Relaxed crystal structures

Hf2Ti2C3 (C2/m), relaxed in r2SCAN:
{"group": "C2/m", "cell": {"a": 10.351, "b": 3.169, "c": 5.536, "beta": 98.07}, "sites": [["Ti", "4i", 0.3717, 0, 0.0991], ["Hf", "4i", 0.1292, 0, 0.3702], ["C", "2a", 0, 0, 0], ["C", "4i", 0.2492, 0, 0.7553]]}

Hf2Ti2C3H (C2/m), relaxed in r2SCAN:
{"group": "C2/m", "cell": {"a": 10.727, "b": 3.213, "c": 5.442, "beta": 103.44}, "sites": [["Hf", "4i", 0.3792, 0, 0.129], ["Ti", "4i", 0.1431, 0, 0.3547], ["C", "2a", 0, 0, 0], ["C", "4i", 0.2476, 0, 0.7383], ["H", "2d", 0, 0.5, 0.5]]}

Sc2Ti2C3 (C2/m), relaxed in r2SCAN:
{"group": "C2/m", "cell": {"a": 10.445, "b": 3.143, "c": 5.602, "beta": 98.36}, "sites": [["Ti", "4i", 0.3698, 0, 0.093], ["Sc", "4i", 0.1317, 0, 0.3737], ["C", "2a", 0, 0, 0], ["C", "4i", 0.2456, 0, 0.7626]]}

Sc2Ti2C3 (C2/m), relaxed in r2SCAN:
{"group": "C2/m", "cell": {"a": 10.801, "b": 3.254, "c": 5.5, "beta": 104.35}, "sites": [["Sc", "4i", 0.3822, 0, 0.1345], ["Ti", "4i", 0.1459, 0, 0.3452], ["C", "2a", 0, 0, 0], ["C", "4i", 0.2518, 0, 0.7301]]}

Sc2Ti2C3 (R-3m), relaxed in r2SCAN:
{"group": "R-3m", "cell": {"a": 3.17, "c": 31.72}, "sites": [["Sc", "6c", 0, 0, 0.1164], ["Ti", "6c", 0, 0, 0.3715], ["C", "3a", 0, 0, 0], ["C", "6c", 0, 0, 0.2546]]}

Sc3Ti13C14 (Pm-3m), relaxed in r2SCAN:
{"group": "Pm-3m", "cell": {"a": 8.767}, "sites": [["Sc", "6e", 0.2521, 0, 0], ["Ti", "12h", 0.2428, 0.5, 0], ["Ti", "6f", 0.2571, 0.5, 0.5], ["Ti", "8g", 0.2532, 0.2532, 0.2532], ["C", "3d", 0.5, 0, 0], ["C", "1b", 0.5, 0.5, 0.5], ["C", "12i", 0, 0.2587, 0.2587], ["C", "12j", 0.5, 0.2512, 0.2512]]}

Ti8C7 (Fm-3m), relaxed in r2SCAN:
{"group": "Fm-3m", "cell": {"a": 8.645}, "sites": [["Ti", "8c", 0.25, 0.25, 0.25], ["Ti", "24e", 0.2436, 0, 0], ["C", "4a", 0, 0, 0], ["C", "24d", 0, 0.25, 0.25]]}

Sc3Ti3C5 (Cm), relaxed in r2SCAN:
{"group": "Cm", "cell": {"a": 5.545, "b": 9.583, "c": 5.557, "beta": 109.64}, "sites": [["Sc", "2a", 0.247, 0, 0.253], ["Sc", "4b", 0.262, 0.3264, 0.2359], ["Ti", "2a", 0.7836, 0, 0.7177], ["Ti", "4b", 0.7331, 0.3156, 0.7227], ["C", "2a", 0.0123, 0, 0.5053], ["C", "4b", 0.0104, 0.3359, 0.5053], ["C", "4b", 0.9975, 0.1675, 0.9628]]}

Sc2Ti8C9 (C2/m), relaxed in r2SCAN:
{"group": "C2/m", "cell": {"a": 10.237, "b": 3.089, "c": 13.739, "beta": 102.02}, "sites": [["Sc", "4i", 0.661, 0, 0.0575], ["Ti", "4i", 0.9512, 0, 0.1702], ["Ti", "4i", 0.2487, 0, 0.2587], ["Ti", "4i", 0.5512, 0, 0.3575], ["Ti", "4i", 0.8495, 0, 0.4516], ["C", "4i", 0.3114, 0, 0.1069], ["C", "4i", 0.5997, 0, 0.2075], ["C", "4i", 0.9004, 0, 0.3057], ["C", "4i", 0.2003, 0, 0.4024], ["C", "2d", 0.5, 0, 0.5]]}

Sc2Ti6C7 (C2/m), relaxed in r2SCAN:
{"group": "C2/m", "cell": {"a": 10.263, "b": 3.095, "c": 10.975, "beta": 99.43}, "sites": [["Sc", "4i", 0.3674, 0, 0.0711], ["Ti", "4i", 0.1333, 0, 0.2107], ["Ti", "4i", 0.8797, 0, 0.3198], ["Ti", "4i", 0.6259, 0, 0.4427], ["C", "4i", 0.742, 0, 0.1328], ["C", "4i", 0.5036, 0, 0.257], ["C", "4i", 0.2516, 0, 0.3792], ["C", "2c", 0, 0, 0.5]]}

Sc2Ti6C7 (C2/m), relaxed in revTPSS:
{"group": "C2/m", "cell": {"a": 10.244, "b": 3.082, "c": 10.917, "beta": 99.39}, "sites": [["Sc", "4i", 0.3709, 0, 0.0677], ["Ti", "4i", 0.1327, 0, 0.2076], ["Ti", "4i", 0.8788, 0, 0.3184], ["Ti", "4i", 0.6256, 0, 0.4419], ["C", "4i", 0.7443, 0, 0.1338], ["C", "4i", 0.5036, 0, 0.2569], ["C", "4i", 0.2515, 0, 0.3789], ["C", "2c", 0, 0, 0.5]]}

Sc3Ti6C8 (P-31m), relaxed in r2SCAN:
{"group": "P-31m", "cell": {"a": 5.414, "c": 15.529}, "sites": [["Sc", "6k", 0.321, 0, 0.0989], ["Ti", "2e", 0, 0, 0.263], ["Ti", "4h", "1/3", "2/3", 0.2608], ["Ti", "6k", 0.6667, 0, 0.4205], ["C", "1a", 0, 0, 0], ["C", "6k", 0.6643, 0, 0.1806], ["C", "6k", 0.3324, 0, 0.3407], ["C", "1b", 0, 0, 0.5], ["C", "2d", "1/3", "2/3", 0.5]]}

Sc2Ti3C4 (C2/m), relaxed in r2SCAN:
{"group": "C2/m", "cell": {"a": 10.368, "b": 3.118, "c": 7.825, "beta": 118.55}, "sites": [["Sc", "4i", 0.3955, 0, 0.1096], ["Ti", "4i", 0.2123, 0, 0.3224], ["Ti", "2c", 0, 0, 0.5], ["C", "4i", 0.7958, 0, 0.2102], ["C", "4i", 0.6038, 0, 0.4051]]}

Sc2HfTi2C4 (C2/m), relaxed in r2SCAN:
{"group": "C2/m", "cell": {"a": 10.573, "b": 3.183, "c": 7.922, "beta": 118.52}, "sites": [["Sc", "4i", 0.3923, 0, 0.1081], ["Ti", "4i", 0.2129, 0, 0.3229], ["Hf", "2c", 0, 0, 0.5], ["C", "4i", 0.793, 0, 0.205], ["C", "4i", 0.6073, 0, 0.4008]]}

Sc2ZrTi2C4 (C2/m), relaxed in r2SCAN:
{"group": "C2/m", "cell": {"a": 10.632, "b": 3.197, "c": 7.951, "beta": 118.5}, "sites": [["Sc", "4i", 0.3916, 0, 0.1084], ["Ti", "4i", 0.2133, 0, 0.3232], ["Zr", "2c", 0, 0, 0.5], ["C", "4i", 0.7918, 0, 0.2034], ["C", "4i", 0.6087, 0, 0.3994]]}

Sc4Ti9C11 (C2/m), relaxed in r2SCAN:
{"group": "C2/m", "cell": {"a": 10.292, "b": 3.107, "c": 18.559, "beta": 107.32}, "sites": [["Sc", "4i", 0.5456, 0, 0.1516], ["Sc", "4i", 0.3017, 0, 0.2384], ["Ti", "2a", 0, 0, 0], ["Ti", "4i", 0.7607, 0, 0.0685], ["Ti", "4i", 0.0892, 0, 0.3235], ["Ti", "4i", 0.8523, 0, 0.39], ["Ti", "4i", 0.6171, 0, 0.4651], ["C", "4i", 0.3822, 0, 0.0371], ["C", "4i", 0.1612, 0, 0.1135], ["C", "4i", 0.6862, 0, 0.276], ["C", "4i", 0.4667, 0, 0.3517], ["C", "4i", 0.2332, 0, 0.4263], ["C", "2c", 0, 0, 0.5]]}

Sc4Ti9C11 (R-3m), relaxed in r2SCAN:
{"group": "R-3m", "cell": {"a": 3.125, "c": 100.49}, "sites": [["Sc", "6c", 0, 0, 0.7282], ["Sc", "6c", 0, 0, 0.4262], ["Ti", "6c", 0, 0, 0.3456], ["Ti", "6c", 0, 0, 0.0366], ["Ti", "6c", 0, 0, 0.1178], ["Ti", "6c", 0, 0, 0.8089], ["Ti", "3b", 0, 0, 0.5], ["C", "3a", 0, 0, 0], ["C", "6c", 0, 0, 0.6913], ["C", "6c", 0, 0, 0.3828], ["C", "6c", 0, 0, 0.7716], ["C", "6c", 0, 0, 0.4631], ["C", "6c", 0, 0, 0.1544]]}
